Relaxed structures: amorphous SiO2/HfO2 with an oxide layer of 75% Mg and 25% In

Each slab has the added oxide between SiO2 below and HfO2 above. Learned potentials melted, quenched and relaxed it. DFT then relaxed only its middle, for up to 12 steps.

A slab (Hf24In2Mg6O105Si24), relaxed in r2SCAN:
161
Lattice="10.5 0 0 0 10.5 0 0 0 28" pbc="T T F"
O 4.413 2.258 5.071
O 3.94 5.146 5.121
O 2.058 3.404 5.26
O 4.41 7.723 5.375
O 2.868 0.084 5.532
O 1.858 6.798 5.53
O 5.436 10.142 5.462
Si 3.628 3.621 5.605
O 9.622 7.086 5.579
O 7.02 7.79 5.737
Si 4.308 0.776 5.82
O 0.536 1.276 5.768
Si 3.434 6.524 5.857
O 0.703 9.109 5.949
Si 5.616 8.594 6.026
O 10.113 3.799 6.1
Si 0.883 2.815 6.189
O 7.891 5.193 6.21
Si 0.564 7.515 6.207
Si 8.194 6.815 6.33
Si 1.424 10.497 6.268
O 8.135 2.381 6.922
Si 8.693 3.921 6.874
O 3.928 3.719 7.194
O 4.317 1.161 7.411
O 3.536 6.479 7.467
O 5.439 8.671 7.643
O 1.507 2.741 7.705
O 0.491 7.145 7.803
O 1.609 0.13 7.89
O 6.822 0.281 7.939
O 8.406 7.182 7.911
Si 4.563 2.6 8.148
Si 7.302 1.797 8.206
O 6.127 2.892 8.246
O 8.848 4.271 8.434
Si 1.221 1.483 8.692
Si 4.12 5.928 8.81
Si 9.74 7.282 8.85
Si 6.03 9.64 8.793
O 5.632 6.064 8.942
O 10.143 1.492 8.994
O 4.025 2.712 9.619
O 7.806 1.858 9.728
O 9.768 8.601 9.678
O 7.098 8.932 9.748
Mg 7.025 7.035 9.758
O 4.787 10.04 9.801
O 9.861 6.034 9.912
Si 9.018 4.676 9.972
O 3.151 5.526 9.983
O 1.898 1.493 10.155
Si 9.306 1.877 10.325
O 7.549 5.138 10.498
O 9.624 3.426 10.799
Si 3.18 2.167 10.884
Mg 8.72 9.519 10.962
Si 4.486 9.996 11.436
O 9.374 0.846 11.517
O 5.077 4.667 11.514
Si 3.478 4.954 11.552
O 4.007 1.071 11.736
O 2.78 3.497 11.687
Si 6.535 5.245 11.803
O 6.393 6.882 11.81
O 3.23 9.182 12.025
O 5.836 9.491 12.178
O 2.987 5.964 12.631
O 8.255 8.516 12.567
Si 6.676 8.22 12.842
O 7.277 4.39 12.909
Mg 2.017 10.442 13.169
Mg 9.726 1.767 13.301
O 1.104 1.593 13.396
In 2.674 7.691 13.578
O 0.967 8.819 13.58
O 5.426 2.8 14.046
O 7.903 2.08 14.078
Si 6.903 3.386 14.145
O 6.308 7.84 14.307
In 9.58 8.314 14.282
O 9.218 0.054 14.373
O 9.836 6.292 14.592
O 2.995 0.548 14.812
O 10.263 3.332 14.861
Si 7.94 0.736 15.098
O 6.407 0.229 15.206
Hf 1.362 2.123 15.309
O 3.5 8.249 15.318
Hf 4.601 1.579 15.412
O 7.293 4.167 15.463
O 3.066 3.067 15.704
Hf 9.847 5.004 15.966
Mg 6.482 8.738 16.006
O 8.542 8.735 16.133
O 8.464 0.969 16.649
Hf 2.74 9.386 16.68
O 1.11 0.609 16.788
O 1.127 5.764 16.779
O 0.852 8.514 16.776
O 4.32 0.222 17
O 8.198 5.835 16.983
O 5.431 2.617 17.106
O 4.555 5.343 17.125
O 0.824 3.222 17.238
Hf 9.863 9.749 17.211
Hf 2.726 4.528 17.333
Hf 6.466 4.585 17.279
O 6.378 8.05 17.837
O 2.981 8.127 18.172
O 7.797 3.448 18.259
Hf 4.5 1.485 18.548
Hf 7.989 1.631 18.545
Mg 4.688 7.042 18.534
Hf 1.036 7.064 18.453
Hf 8.036 7.113 18.52
Hf 1.252 1.799 18.562
O 3.021 2.938 18.575
O 9.634 8.49 18.69
O 9.867 0.767 18.888
O 2.729 0.458 19.014
O 6.33 0.666 19.019
O 2.553 5.685 18.995
O 6.442 5.734 19.02
O 9.911 5.928 19.019
O 4.573 1.748 20.649
O 8.073 1.748 20.65
O 1.071 1.75 20.652
O 1.071 7.001 20.659
O 4.571 6.999 20.654
O 8.076 6.997 20.657
O 8.075 4.472 20.849
O 1.074 9.723 20.849
O 4.574 9.722 20.846
O 8.078 9.721 20.849
O 1.074 4.475 20.852
O 4.573 4.474 20.85
Hf 2.824 0.337 21.134
Hf 6.327 0.335 21.134
Hf 9.825 0.337 21.136
Hf 2.824 5.589 21.142
Hf 6.325 5.586 21.14
Hf 9.824 5.588 21.143
Hf 1.073 3.001 22.238
Hf 4.573 2.998 22.235
Hf 8.074 2.998 22.236
Hf 1.074 8.253 22.242
Hf 4.575 8.252 22.238
Hf 8.076 8.251 22.24
O 2.826 1.706 22.605
O 6.324 1.706 22.603
O 9.821 1.705 22.608
O 2.829 6.957 22.614
O 6.322 6.958 22.609
O 9.822 6.955 22.618
O 2.823 4.147 22.665
O 6.324 4.147 22.663
O 9.824 4.146 22.665
O 2.824 9.399 22.662
O 6.326 9.399 22.661
O 9.826 9.398 22.665

A slab (Hf24In2Mg6O105Si24), relaxed in r2SCAN:
161
Lattice="10.5 0 0 0 10.5 0 0 0 28" pbc="T T F"
O 0.461 9.756 5.019
O 0.655 1.933 5.125
O 9.621 7.134 5.214
O 3.019 0.403 5.452
O 9.746 4.379 5.518
Si 1.363 0.512 5.628
Si 9.87 8.713 5.713
O 8.379 9.39 5.703
Si 10.28 2.947 6.109
O 5.738 10.232 6.132
Si 9.252 5.818 6.162
Si 4.124 10.233 6.509
O 8.962 2.128 6.647
O 7.651 5.815 6.568
O 4.944 6.432 6.646
O 3.642 8.702 6.57
Si 7.14 9.61 6.76
O 2.16 6.698 7.109
O 1.25 0.537 7.245
O 0.056 8.493 7.166
Si 3.674 7.267 7.281
O 0.745 3.134 7.425
Si 6.43 6.566 7.36
O 6.796 8.162 7.423
O 10.139 5.967 7.518
Si 0.728 7.141 7.761
O 7.773 0.113 7.873
O 4.055 0.388 8.003
Si 8.644 1.46 8.099
Si 0.999 1.764 8.282
O 6.143 5.999 8.882
O 3.961 7.389 8.876
O 10.051 1.371 8.952
O 7.601 2.355 8.967
O 2.33 2.048 9.135
O 0.899 7.35 9.349
Si 3.709 1.192 9.377
O 5.037 2.058 9.748
Si 4.82 6.408 9.843
O 8.721 7.796 9.836
Si 6.582 2.262 10.222
Si 10.142 7.412 10.38
O 3.95 5.293 10.509
Mg 7.55 6.486 10.577
O 3.242 0.326 10.678
O 9.903 5.862 10.936
O 5.751 7.213 10.936
O 6.827 3.66 11.008
O 7.014 1.171 11.321
O 0.23 8.252 11.649
O 5.926 9.452 11.91
Mg 2.987 5.859 12.028
O 8.756 9.951 12.039
O 0.905 0.269 12.115
Si 2.497 0.704 12.077
O 1.301 4.549 12.133
Si 10.235 5.11 12.319
Si 7.193 10.394 12.291
O 2.543 2.315 12.377
Si 7.537 4.105 12.402
O 7.436 5.698 12.379
Si 5.33 7.988 12.367
Si 10.289 9.589 12.443
O 9.199 3.822 12.479
O 3.825 7.504 12.56
O 3.385 0.062 13.232
Si 1.894 3.477 13.271
O 10.3 5.939 13.665
O 6.296 7.681 13.67
O 6.872 3.604 13.777
O 7.039 0.199 13.879
O 3.063 4.487 13.927
O 10.39 9.342 14.043
O 0.781 2.986 14.309
Mg 6.671 5.81 14.283
Mg 0.296 7.501 14.729
Mg 6.751 1.946 14.825
Si 3.576 0.16 14.855
Mg 0.081 0.701 14.894
In 9.565 3.933 15.078
Si 3.269 5.515 15.217
O 4.205 9.216 15.217
In 6.235 9.16 15.158
O 4.791 1.228 15.306
O 8.821 1.884 15.285
O 4.826 5.967 15.27
O 1.996 6.533 15.258
O 2.056 0.641 15.355
O 8.344 5.614 15.354
O 3.136 4.97 16.786
O 6.881 10.411 16.842
O 10.378 5.052 16.937
O 10.362 7.626 16.854
O 6.728 7.757 16.859
O 10.321 10.444 16.878
O 6.781 2.453 17.037
O 3.323 2.372 17.228
O 10.461 2.41 17.171
Hf 8.634 1.206 17.308
O 6.772 5.246 17.281
Hf 8.581 6.219 17.274
O 3.396 10.428 17.33
Hf 1.664 1.057 17.431
Hf 5.057 1.144 17.428
Hf 1.537 6.38 17.396
Hf 5.091 6.375 17.399
O 3.32 7.494 17.373
Hf 10.299 9.002 18.499
Hf 3.277 3.729 18.645
Hf 10.386 3.746 18.647
Hf 6.798 3.76 18.631
Hf 6.888 9.015 18.571
Hf 3.379 8.995 18.681
O 8.597 10.161 18.744
O 1.598 4.921 18.84
O 4.922 4.905 18.795
O 8.648 4.854 18.79
O 1.506 10.088 18.836
O 8.572 7.611 18.934
O 5.228 10.14 18.862
O 8.559 2.363 19.017
O 1.424 7.601 19.048
O 1.592 2.358 19.127
O 5.12 2.393 19.09
O 5.217 7.622 19.063
O 3.332 3.507 20.74
O 6.833 3.508 20.741
O 10.334 3.505 20.743
O 3.335 8.757 20.738
O 6.837 8.758 20.738
O 10.337 8.758 20.737
O 3.334 0.98 20.933
O 6.836 0.982 20.935
O 10.334 0.979 20.937
O 3.335 6.23 20.936
O 6.832 6.23 20.935
O 10.331 6.23 20.937
Hf 1.583 2.094 21.225
Hf 5.085 2.095 21.223
Hf 8.585 2.095 21.226
Hf 1.583 7.344 21.221
Hf 5.084 7.345 21.222
Hf 8.582 7.344 21.223
Hf 3.333 4.757 22.325
Hf 6.831 4.758 22.325
Hf 10.332 4.758 22.327
Hf 3.334 10.008 22.323
Hf 6.835 10.008 22.323
Hf 10.334 10.005 22.324
O 5.083 0.654 22.747
O 1.584 3.462 22.698
O 5.083 3.461 22.695
O 8.585 3.463 22.698
O 1.583 5.903 22.748
O 5.083 5.904 22.75
O 1.583 8.712 22.692
O 5.086 8.714 22.693
O 8.584 8.713 22.694
O 1.584 0.653 22.75
O 8.583 0.654 22.752
O 8.58 5.903 22.751

A slab (Hf24In2Mg6O105Si24), relaxed in r2SCAN:
161
Lattice="10.5 0 0 0 10.5 0 0 0 28" pbc="T T F"
O 3.448 8.718 5.08
O 0.634 7.739 5.235
O 6.03 9.548 5.21
O 8.596 8.468 5.569
O 4.009 0.845 5.676
O 7.993 0.663 5.841
Si 2.166 7.961 5.806
Si 4.506 9.771 5.791
O 9.42 3.087 5.96
O 2.666 6.396 6.032
Si 7.485 9.611 5.983
O 3.148 3.468 6.144
O 9.349 5.873 6.052
Si 9.773 7.464 6.124
O 10.472 0.589 6.226
Si 9.185 1.55 6.52
Si 3.411 1.947 6.739
Si 2.521 4.906 6.74
Si 9.834 4.478 6.765
O 0.948 4.583 6.914
O 1.863 9.152 6.92
Si 1.078 0.036 7.282
O 2.069 1.305 7.397
O 4.611 9.432 7.389
O 7.209 9.273 7.546
O 10.144 7.732 7.701
O 4.399 2.02 8.037
O 8.902 1.745 8.12
O 3.348 5.159 8.098
O 9.188 4.302 8.254
Si 5.838 8.989 8.344
O 0.243 10.16 8.622
O 6.748 3.141 8.73
O 5.655 7.423 8.732
Si 8.389 3.07 8.923
Si 10.41 8.629 9.056
Si 5.283 2.704 9.217
O 2.081 3.147 9.498
Si 2.946 4.543 9.548
O 5.551 9.908 9.604
O 1.22 7.959 9.77
O 3.122 0.579 9.89
O 4.454 3.97 9.989
O 9.115 8.792 9.974
Si 2.068 1.727 10.301
O 7.376 5.692 10.279
Si 6.245 6.894 10.283
O 5.355 1.734 10.52
O 8.755 3.359 10.467
O 2.25 5.61 10.521
Si 4.605 0.243 10.567
O 0.587 1.138 10.722
O 6.87 8.195 10.999
Si 1.598 7.066 11.078
Si 8.109 9.303 11.162
O 7.67 0.317 11.276
Si 8.008 4.559 11.321
O 5.096 6.307 11.324
O 0.164 6.963 11.817
O 2.378 2.074 11.909
Mg 5.035 4.236 11.921
O 6.828 3.733 12.017
O 2.704 7.676 12.085
O 4.483 10.24 12.05
Si 0.868 1.384 12.322
Mg 6.833 1.695 12.417
O 8.971 5.196 12.455
O 8.772 8.844 12.574
O 10.338 2.445 12.944
Si 10.121 6.155 13.138
Mg 3.519 0.905 13.186
Hf 4.273 6.953 13.16
O 4.835 2.449 13.278
O 1.291 0.256 13.386
O 1.034 5.531 13.588
O 4.174 4.941 13.684
O 6.009 7.373 13.937
O 7.912 2.06 14.092
Hf 7.754 8.311 14.111
Si 9.426 2.519 14.283
O 2.463 3.042 14.319
Si 4.068 3.383 14.341
O 9.441 6.959 14.415
O 6.92 10.107 14.384
Mg 1.97 9.23 14.672
O 3.412 7.836 14.859
O 3.129 0.348 15.065
O 9.685 3.907 15.058
Mg 1.47 1.528 15.247
O 9.941 1.306 15.306
In 1.763 4.794 15.254
Hf 8.018 0.532 15.691
O 4.436 3.163 15.888
O 8.638 8.977 15.875
In 4.571 0.776 16.434
O 6.426 1.683 16.451
O 0.893 9.02 16.463
O 3.153 5.704 16.612
Hf 4.337 7.525 16.634
O 1.184 2.998 16.657
O 0.617 5.917 16.751
O 5.729 6.084 16.795
O 5.378 9.292 16.826
Hf 9.741 7.599 16.901
Hf 9.851 4.141 17.054
O 8.624 5.731 17.199
Mg 4.579 4.444 17.287
O 8.03 0.29 17.801
O 2.924 0.721 17.819
O 8.695 2.888 17.89
O 2.966 7.816 18.112
O 8.155 7.88 18.237
Hf 6.969 2.178 18.338
Hf 1.939 5.887 18.334
Hf 6.992 6.089 18.327
Hf 1.637 9.511 18.264
Hf 1.911 2.417 18.428
Hf 6.751 9.378 18.379
O 3.066 4.089 18.584
O 6.055 4.101 18.651
O 0.41 7.706 18.726
O 0.612 0.688 18.85
O 0.491 4.24 18.835
O 5.669 0.636 18.894
O 5.669 7.599 18.873
O 1.649 2.411 20.476
O 6.898 2.401 20.477
O 1.651 5.9 20.471
O 6.9 5.903 20.474
O 1.651 9.403 20.475
O 6.901 9.397 20.476
O 4.373 2.401 20.67
O 9.621 2.406 20.667
O 4.375 5.901 20.667
O 9.624 5.903 20.664
O 4.375 9.4 20.667
O 9.626 9.406 20.669
Hf 0.239 0.656 20.96
Hf 5.49 0.65 20.96
Hf 0.242 4.155 20.957
Hf 5.49 4.152 20.959
Hf 0.242 7.652 20.955
Hf 5.493 7.65 20.96
Hf 2.905 2.402 22.058
Hf 8.155 2.403 22.06
Hf 2.906 5.9 22.055
Hf 8.158 5.901 22.057
Hf 2.906 9.399 22.058
Hf 8.156 9.401 22.059
O 1.612 0.658 22.429
O 6.862 0.652 22.43
O 1.613 4.158 22.433
O 6.865 4.155 22.43
O 1.614 7.652 22.427
O 6.865 7.652 22.433
O 4.052 0.649 22.483
O 9.303 0.654 22.485
O 4.055 4.151 22.483
O 9.306 4.153 22.483
O 4.055 7.65 22.484
O 9.306 7.651 22.48

A slab (Hf24In2Mg6O105Si24), relaxed in r2SCAN:
161
Lattice="10.5 0 0 0 10.5 0 0 0 28" pbc="T T F"
O 0.962 0.732 5.145
O 6.463 9.793 5.092
O 8.982 10.395 5.152
O 8.366 7.775 5.329
O 3.79 0.089 5.373
O 9.45 2.54 5.393
O 7.145 3.904 5.472
O 9.337 5.275 5.702
Si 7.912 9.303 5.67
Si 9.97 1.032 5.753
O 4.889 5.607 5.776
O 4.597 8.189 5.82
Si 5.062 9.721 5.93
Si 2.286 0.317 6.009
O 4.737 3.018 6.016
Si 8.681 3.822 6.04
Si 5.747 4.28 6.207
Si 9.066 6.73 6.384
Si 4.341 6.861 6.681
O 0.046 7.358 6.714
O 1.889 9.407 6.721
O 2.49 1.681 6.883
O 2.732 6.909 7.026
Si 3.699 2.698 7.205
Si 1.471 7.931 7.278
O 7.829 9.237 7.304
O 9.979 0.842 7.369
O 5.452 10.163 7.469
O 8.011 6.479 7.644
O 8.748 3.639 7.66
O 3.157 4.156 7.746
O 6.177 4.528 7.758
O 5.326 6.929 7.99
O 4.516 2.015 8.424
O 0.675 4.201 8.384
Si 6.609 5.971 8.365
Si 6.807 9.943 8.359
O 7.62 0.825 8.82
Si 9.304 0.772 8.829
O 1.265 8.296 8.873
Si 9.718 3.689 8.986
Si 2.176 4.118 9.032
O 9.666 9.834 9.485
O 9.773 2.123 9.556
O 6.226 9.243 9.67
Si 3.788 1.675 9.848
O 2.424 2.652 9.793
O 2.683 5.403 9.899
O 3.8 0.045 10.018
O 6.668 5.996 9.959
Si 0.333 8.857 10.084
O 9.165 4.554 10.159
O 4.054 7.854 10.323
Mg 6.664 2.348 10.462
Si 4.811 9.316 10.59
O 10.389 7.466 10.837
Si 3.46 6.461 10.883
O 4.727 2.344 10.962
O 0.921 9.723 11.331
Si 6.285 5.49 11.446
O 6.877 3.999 11.642
O 4.652 5.551 11.622
O 7.418 1.338 11.867
Mg 8.863 4.889 12.005
O 2.353 6.815 11.982
O 5.324 9.554 12.046
Si 0.75 6.941 12.128
O 0.151 5.519 12.541
O 7.202 6.366 12.476
Mg 3.955 3.136 12.555
Mg 7.078 10.05 12.708
Si 0.417 9.733 12.93
O 2.061 2.919 13.129
O 9.378 10.087 13.214
O 0.603 8.079 13.302
Hf 7.313 2.443 13.455
O 1.508 0.239 13.591
O 8.891 3.73 13.722
O 5.39 2.87 13.781
O 7.338 8.543 14.013
In 0.513 4.126 14.096
Si 7.361 6.94 14.079
Si 1.922 1.666 14.242
O 7.314 0.813 14.528
O 8.807 6.396 14.573
O 3.289 1.673 15.036
O 6.327 6.086 14.97
O 0.654 2.244 15.136
Mg 10.486 7.241 15.145
Hf 8.523 9.812 15.29
Mg 8.272 4.675 15.509
O 0.897 5.519 15.534
O 10.454 9.195 15.489
Hf 5.048 2.401 15.769
O 6.714 3.601 16.018
O 5.287 0.715 16.696
O 8.027 8.534 16.732
O 9.183 0.632 16.805
O 4.211 3.987 16.772
Hf 5.61 5.532 16.808
O 9.494 3.941 16.91
O 4.617 7.16 16.905
Hf 0.219 2.094 17.201
O 10.145 7.203 17.204
Hf 0.549 9.32 17.39
O 2.11 8.271 17.493
O 1.365 0.584 17.552
Hf 0.513 5.368 17.574
O 1.524 3.48 17.816
O 7.337 5.76 17.838
Hf 8.496 7.464 18.359
Hf 3.526 7.431 18.508
Hf 5.271 0.425 18.584
In 8.117 3.804 18.604
Hf 3.309 3.957 18.646
O 2.172 5.782 18.571
Hf 8.342 0.475 18.673
O 7.008 1.952 18.654
O 6.892 9.704 18.776
O 9.706 2.149 19.029
O 4.652 5.527 18.995
O 9.703 9.206 18.995
O 4.325 2.226 19.083
O 9.627 5.647 19.089
O 4.338 9.204 19.105
O 3.201 0.438 20.741
O 8.454 0.443 20.726
O 3.202 3.927 20.747
O 8.454 3.939 20.727
O 3.204 7.425 20.74
O 8.456 7.437 20.724
O 0.479 0.439 20.936
O 5.725 0.439 20.924
O 0.48 3.938 20.939
O 5.727 3.937 20.93
O 0.482 7.44 20.931
O 5.728 7.435 20.92
Hf 4.607 2.187 21.226
Hf 9.863 2.189 21.218
Hf 4.609 5.685 21.225
Hf 9.865 5.689 21.214
Hf 4.611 9.186 21.217
Hf 9.866 9.189 21.215
Hf 1.947 0.435 22.327
Hf 7.195 0.44 22.309
Hf 1.945 3.934 22.331
Hf 7.198 3.94 22.311
Hf 1.946 7.435 22.325
Hf 7.198 7.439 22.306
O 3.238 2.18 22.704
O 6.046 2.189 22.746
O 8.485 2.193 22.683
O 3.237 5.684 22.7
O 6.047 5.692 22.746
O 8.486 5.693 22.678
O 3.238 9.181 22.688
O 6.047 9.189 22.739
O 8.485 9.19 22.676
O 0.794 2.187 22.755
O 0.794 5.69 22.752
O 0.795 9.187 22.753

A slab (Hf24In2Mg6O105Si24), relaxed in r2SCAN:
161
Lattice="10.5 0 0 0 10.5 0 0 0 29" pbc="T T F"
O 3.967 4.629 5.498
O 3.258 1.998 5.733
O 1.226 3.705 5.789
O 4.621 7.228 5.83
Si 2.859 3.557 6.093
O 6.643 5.344 6.16
Si 5.016 5.669 6.245
O 9.304 4.615 6.541
O 6.356 9.007 6.495
O 3.869 9.921 6.549
O 9.648 1.973 6.561
O 8.404 7.239 6.598
O 8.76 9.915 6.722
Si 10.417 3.417 6.771
Si 4.815 8.59 6.764
Si 8.084 5.656 6.925
Si 3.644 0.997 6.979
Si 7.81 8.662 7.127
Si 8.967 0.831 7.51
O 5.014 1.647 7.568
O 2.965 3.715 7.704
O 4.716 5.544 7.822
O 2.458 1.23 8.122
O 7.546 1.38 8.068
O 0.539 3.223 8.29
O 4.599 8.04 8.294
O 2.336 6.853 8.478
O 8.011 5.58 8.554
Si 6.07 1.26 8.715
Si 2.073 2.758 8.656
Si 3.93 6.607 8.72
O 9.85 0.458 8.804
O 7.625 8.585 8.76
O 5.637 10.237 9.084
O 10.43 6.488 9.278
O 0.984 8.976 9.37
Si 1.243 7.394 9.548
Si 9.091 5.733 9.762
Si 6.637 9.238 9.888
O 5.729 2.108 10.022
Si 0.217 10.27 9.992
O 2.417 3.157 10.151
O 4.08 6.072 10.228
O 9.476 4.254 10.35
O 1.285 0.739 10.778
O 6.006 8.031 10.784
O 7.328 10.375 10.819
O 8.521 6.576 11.022
O 1.903 7.25 11.049
O 7.026 3.965 11.146
O 9.733 9.946 11.247
Si 5.87 2.878 11.41
Si 8.566 3.619 11.529
Si 3.13 6.303 11.514
O 8.784 2.009 11.63
Si 2.915 3.487 11.634
O 4.504 3.646 11.728
Si 8.507 0.37 11.823
O 2.416 4.964 12.092
Si 1.515 0.954 12.389
Si 5.662 7.715 12.355
O 2.424 2.296 12.579
Si 8.452 6.292 12.619
O 4.222 6.835 12.627
O 6.279 2.074 12.752
O 8.717 4.647 12.839
O 6.911 6.833 13.025
O 5.3 9.09 13.009
O 2.417 10.228 12.989
O 0.215 1.168 13.314
O 8.035 10.412 13.287
O 9.5 7.147 13.483
In 5.835 0.284 13.873
Mg 6.684 3.027 14.533
O 1.993 8.026 14.491
Si 2.421 9.559 14.481
Mg 8.452 9.017 14.585
Mg 3.453 6.743 14.804
O 5.045 1.86 15.081
O 8.48 2.274 15.243
Hf 10.38 1.365 15.294
In 0.153 6.771 15.268
O 3.868 9.884 15.256
O 1.525 0.022 15.44
O 2.03 5.539 15.413
O 1.739 2.576 15.544
O 5.171 7.281 15.507
O 6.614 9.844 15.605
O 7.061 4.567 15.659
Mg 6.941 6.505 15.832
O 8.655 7.545 15.886
O 9.387 10.248 15.885
Hf 3.287 1.391 15.989
O 10.118 4.917 16.337
Mg 7.705 0.764 16.382
Hf 1.483 4.246 16.765
Hf 5.236 8.81 16.772
Hf 8.477 3.802 16.888
O 0.373 7.884 17.054
O 10.255 2.411 17.284
O 6.986 2.338 17.488
O 3.738 2.692 17.466
O 6.827 7.8 17.524
O 3.466 7.945 17.483
O 2.665 0.292 17.722
Hf 8.97 8.635 17.69
Mg 5.497 3.665 17.928
Hf 1.724 8.947 17.97
O 7.979 10.357 18.157
O 7.758 4.969 18.289
O 2.279 5.153 18.299
O 5.182 0.127 18.432
O 5.14 5.448 18.509
O 0.058 9.996 18.595
Hf 6.874 1.145 19.146
Hf 3.616 1.419 19.098
Hf 10.43 1.401 19.091
Hf 3.511 6.528 19.078
Hf 6.849 6.545 19.156
O 8.589 7.718 19.436
O 1.718 2.2 19.555
O 8.691 2.218 19.617
O 5.287 2.511 19.615
O 1.95 7.918 19.596
O 5.195 7.693 19.675
O 3.478 1.219 21.248
O 6.975 1.22 21.247
O 10.474 1.218 21.244
O 3.478 6.469 21.247
O 6.971 6.469 21.248
O 10.476 6.468 21.244
O 3.479 3.746 21.439
O 6.973 3.746 21.441
O 10.478 3.744 21.439
O 3.479 8.995 21.44
O 6.974 8.997 21.438
O 10.476 8.995 21.439
Hf 1.728 2.63 21.727
Hf 5.226 2.628 21.731
Hf 8.725 2.63 21.728
Hf 1.726 7.881 21.725
Hf 5.226 7.878 21.729
Hf 8.725 7.881 21.728
Hf 3.478 5.215 22.83
Hf 6.975 5.215 22.832
Hf 10.477 5.215 22.827
Hf 3.479 10.465 22.831
Hf 6.977 10.466 22.83
Hf 10.477 10.468 22.828
O 1.722 1.261 23.201
O 5.23 1.259 23.206
O 8.728 1.26 23.203
O 1.724 6.509 23.197
O 5.226 6.508 23.204
O 8.728 6.507 23.198
O 1.729 4.067 23.254
O 5.224 4.065 23.262
O 8.726 4.066 23.254
O 1.729 9.32 23.252
O 5.227 9.316 23.258
O 8.725 9.318 23.254

A slab (Hf24In2Mg6O105Si24), relaxed in r2SCAN:
161
Lattice="10.5 0 0 0 10.5 0 0 0 29" pbc="T T F"
O 2.502 4.258 5.484
O 5.231 5.897 5.706
O 10.445 3.09 5.902
Si 3.899 4.96 6.133
O 7.493 2.953 6.328
O 7.966 6.501 6.363
Si 1.437 3.488 6.497
O 4.702 3.563 6.461
Si 9.06 3.06 6.843
Si 6.396 6.218 6.85
O 0.376 6.528 6.876
O 3.147 6.063 7.106
O 2.119 2.193 7.161
Si 6.14 3.351 7.21
Si 9.309 6.097 7.246
O 9.16 4.525 7.487
O 5.918 7.503 7.706
O 6.425 4.864 7.787
Si 1.668 5.991 7.796
O 9.197 1.808 7.876
O 1.319 4.409 7.857
O 5.834 2.175 8.28
O 5.696 10.062 8.444
O 3.481 0.656 8.526
Si 2.323 1.757 8.713
O 9.209 6.753 8.694
Si 5.029 0.92 8.944
Si 6.169 8.598 8.865
O 7.749 8.847 9.057
O 0.892 1.212 9.235
O 1.892 6.64 9.276
Si 9.854 1.72 9.358
O 2.926 2.923 9.664
Si 8.767 7.825 9.806
O 8.961 0.549 10.047
O 5.408 8.13 10.202
O 9.877 3.027 10.261
O 9.974 8.601 10.549
O 4.997 1.009 10.618
Si 2.105 6.234 10.826
O 8.037 6.958 10.955
Si 2.442 3.312 11.137
O 3.671 6.436 11.137
O 1.644 4.709 11.16
O 1.788 9.686 11.217
Si 4.831 7.476 11.547
Si 8.498 0.701 11.573
In 3.53 0.005 11.662
Si 0.655 8.665 11.663
O 1.786 1.963 11.818
O 7.712 2.133 11.754
O 1.214 7.14 11.804
Mg 9.133 3.539 11.946
O 3.768 3.533 12.041
O 7.604 10.067 12.243
Si 7.518 6.287 12.305
O 5.937 6.664 12.413
O 9.885 0.817 12.471
O 4.295 8.693 12.476
O 7.894 4.799 12.613
In 6.082 1.788 12.855
Si 0.648 1.68 12.987
O 0.107 8.989 13.183
O 4.321 0.798 13.51
O 0.085 3.112 13.458
Si 3.78 3.878 13.617
O 8.244 7.158 13.566
Mg 8.468 9.153 13.696
O 3.378 5.42 13.816
O 5.257 3.405 14.039
O 1.454 0.75 14.081
Mg 4.796 9.17 14.307
O 2.647 3.055 14.489
O 7.265 1.811 14.722
O 6.712 9.653 14.844
O 10.462 5.819 14.916
Si 9.076 6.744 14.91
O 2.054 7.319 15.022
Hf 1.131 9.314 15.006
Mg 0.681 3.768 15.161
Si 3.365 6.24 15.218
O 4.592 7.367 15.22
Hf 3.323 1.234 15.29
O 3.098 9.739 15.285
O 9.619 8.169 15.431
Si 6.794 0.567 15.613
Mg 6.114 3.231 15.756
O 7.991 5.934 15.866
O 5.23 1.012 16.026
Si 0.944 6.582 16.145
O 4.622 5.026 16.15
O 2.206 5.436 16.31
O 0.578 0.054 16.432
Hf 6.02 6.602 16.48
O 10.359 3.447 17.032
O 7.428 0.504 17.131
O 3.297 2.463 17.108
O 1.088 7.997 17.132
O 6.682 8.31 17.245
O 7.332 3.329 17.302
O 10.441 5.958 17.347
Hf 8.711 4.865 17.728
O 4.431 6.724 17.897
Mg 5.728 10.056 17.873
Hf 3.507 4.813 18.097
O 3.757 10.078 18.147
O 6.9 5.874 18.191
Hf 0.312 10.134 18.303
Hf 7.549 1.92 18.665
O 9.463 1.087 18.777
Hf 0.347 2.689 18.767
O 1.611 1.075 18.905
Hf 3.714 1.667 18.886
Hf 3.602 8.189 18.912
O 5.703 1.191 19.026
Hf 0.441 7.087 19.003
Hf 7.491 7.636 18.968
O 4.803 3.766 19.115
O 2.28 6.332 19.065
O 9.253 8.818 19.148
O 8.976 3.577 19.336
O 2.044 3.7 19.29
O 9.049 6.257 19.277
O 1.672 8.894 19.41
O 5.582 8.711 19.457
O 0.22 2.448 21.006
O 3.717 2.448 21.006
O 7.22 2.451 21.005
O 0.221 7.699 21.008
O 3.719 7.699 21.009
O 7.223 7.7 21.008
O 0.226 4.976 21.203
O 3.724 4.975 21.202
O 7.225 4.977 21.2
O 0.224 10.224 21.202
O 3.723 10.224 21.202
O 7.224 10.226 21.199
Hf 1.974 3.86 21.492
Hf 5.474 3.861 21.489
Hf 8.974 3.862 21.49
Hf 1.973 9.111 21.494
Hf 5.473 9.112 21.491
Hf 8.973 9.112 21.492
Hf 0.224 1.197 22.59
Hf 3.724 1.197 22.59
Hf 7.225 1.198 22.588
Hf 0.226 6.447 22.592
Hf 3.726 6.445 22.592
Hf 7.226 6.446 22.591
O 1.975 0.049 23.016
O 5.476 0.05 23.015
O 8.974 0.05 23.015
O 1.97 2.49 22.965
O 5.471 2.491 22.961
O 8.971 2.491 22.961
O 1.977 5.298 23.017
O 5.477 5.3 23.016
O 8.975 5.3 23.015
O 1.971 7.74 22.967
O 5.472 7.741 22.964
O 8.974 7.741 22.965
